Relaxed structures from a DFT study of PF2 adsorbed on Ru(0001)

They can include metastable forms and reference structures, such as a clean host or a free molecule. Learned potentials proposed many of the starting structures, and made any amorphous part.

A slab (F2PRu64), relaxed in rev-vdW-DF2 with the first 32 atoms held:
67
Lattice="10.8425 0 0 -5.4212 9.3898 0 0 0 22.5" pbc="T T F"
Ru 0 1.565 6
Ru 2.711 1.565 6
Ru 5.421 1.565 6
Ru 8.132 1.565 6
Ru -1.355 3.912 6
Ru 1.355 3.912 6
Ru 4.066 3.912 6
Ru 6.777 3.912 6
Ru -2.711 6.26 6
Ru 0 6.26 6
Ru 2.711 6.26 6
Ru 5.421 6.26 6
Ru -4.066 8.607 6
Ru -1.355 8.607 6
Ru 1.355 8.607 6
Ru 4.066 8.607 6
Ru 1.355 0.783 8.138
Ru 4.066 0.783 8.138
Ru 6.777 0.783 8.138
Ru 9.487 0.783 8.138
Ru 0 3.13 8.138
Ru 2.711 3.13 8.138
Ru 5.421 3.13 8.138
Ru 8.132 3.13 8.138
Ru -1.355 5.477 8.138
Ru 1.355 5.477 8.138
Ru 4.066 5.477 8.138
Ru 6.777 5.477 8.138
Ru -2.711 7.825 8.138
Ru 0 7.825 8.138
Ru 2.711 7.825 8.138
Ru 5.421 7.825 8.138
Ru 2.705 1.562 10.244
Ru 8.149 1.565 10.246
Ru 0.008 1.561 10.274
Ru 5.428 1.559 10.268
Ru -1.35 3.913 10.274
Ru 1.363 3.914 10.276
Ru 4.073 3.903 10.277
Ru 6.784 3.903 10.277
Ru 0.007 6.248 10.276
Ru -2.704 6.258 10.27
Ru 2.718 6.255 10.271
Ru 5.428 6.256 10.269
Ru -4.058 8.606 10.267
Ru -1.347 8.603 10.261
Ru 1.359 8.602 10.259
Ru 4.072 8.606 10.267
Ru 1.356 0.775 12.331
Ru 9.492 0.775 12.33
Ru 0.003 3.126 12.331
Ru 2.705 3.134 12.328
Ru 8.148 3.136 12.329
Ru 5.424 3.176 12.347
Ru -1.359 5.475 12.332
Ru 1.366 5.476 12.334
Ru 4.068 5.475 12.331
Ru 6.779 5.476 12.329
Ru -2.715 7.819 12.332
Ru 0.004 7.787 12.332
Ru 2.72 7.82 12.33
Ru 5.423 7.825 12.33
Ru 4.028 0.774 12.402
Ru 6.821 0.771 12.4
P 5.426 0.826 14.176
F 5.431 2.052 15.218
F 0.012 9.089 15.317

A slab (F2PRu64), relaxed in rev-vdW-DF2 with the first 32 atoms held:
67
Lattice="10.8425 0 0 -5.4212 9.3898 0 0 0 22.5" pbc="T T F"
Ru 0 1.565 6
Ru 2.711 1.565 6
Ru 5.421 1.565 6
Ru 8.132 1.565 6
Ru -1.355 3.912 6
Ru 1.355 3.912 6
Ru 4.066 3.912 6
Ru 6.777 3.912 6
Ru -2.711 6.26 6
Ru 0 6.26 6
Ru 2.711 6.26 6
Ru 5.421 6.26 6
Ru -4.066 8.607 6
Ru -1.355 8.607 6
Ru 1.355 8.607 6
Ru 4.066 8.607 6
Ru 1.355 0.783 8.138
Ru 4.066 0.783 8.138
Ru 6.777 0.783 8.138
Ru 9.487 0.783 8.138
Ru 0 3.13 8.138
Ru 2.711 3.13 8.138
Ru 5.421 3.13 8.138
Ru 8.132 3.13 8.138
Ru -1.355 5.477 8.138
Ru 1.355 5.477 8.138
Ru 4.066 5.477 8.138
Ru 6.777 5.477 8.138
Ru -2.711 7.825 8.138
Ru 0 7.825 8.138
Ru 2.711 7.825 8.138
Ru 5.421 7.825 8.138
Ru -1.352 3.911 10.238
Ru 0.004 1.567 10.259
Ru 2.715 1.562 10.279
Ru 5.425 1.559 10.267
Ru 8.146 1.565 10.267
Ru 1.355 3.908 10.259
Ru 4.08 3.906 10.282
Ru 6.781 3.905 10.275
Ru 0.007 6.248 10.267
Ru -2.702 6.26 10.275
Ru 2.719 6.254 10.268
Ru 5.425 6.258 10.275
Ru -4.054 8.598 10.282
Ru -1.348 8.607 10.267
Ru 1.364 8.602 10.267
Ru 4.075 8.603 10.268
Ru 1.355 0.75 12.346
Ru 4.092 0.767 12.326
Ru 6.779 0.779 12.33
Ru 9.467 0.773 12.326
Ru 2.738 3.146 12.346
Ru 5.446 3.123 12.331
Ru 8.139 3.125 12.328
Ru -1.347 5.474 12.328
Ru 1.353 5.5 12.326
Ru 4.08 5.488 12.33
Ru 6.777 5.477 12.329
Ru -2.692 7.807 12.331
Ru 0.004 7.824 12.33
Ru 2.716 7.822 12.327
Ru 5.419 7.808 12.33
Ru 0.024 3.116 12.436
P 0.639 2.763 14.586
F 1.083 1.117 14.69
F 2.286 3.205 14.689
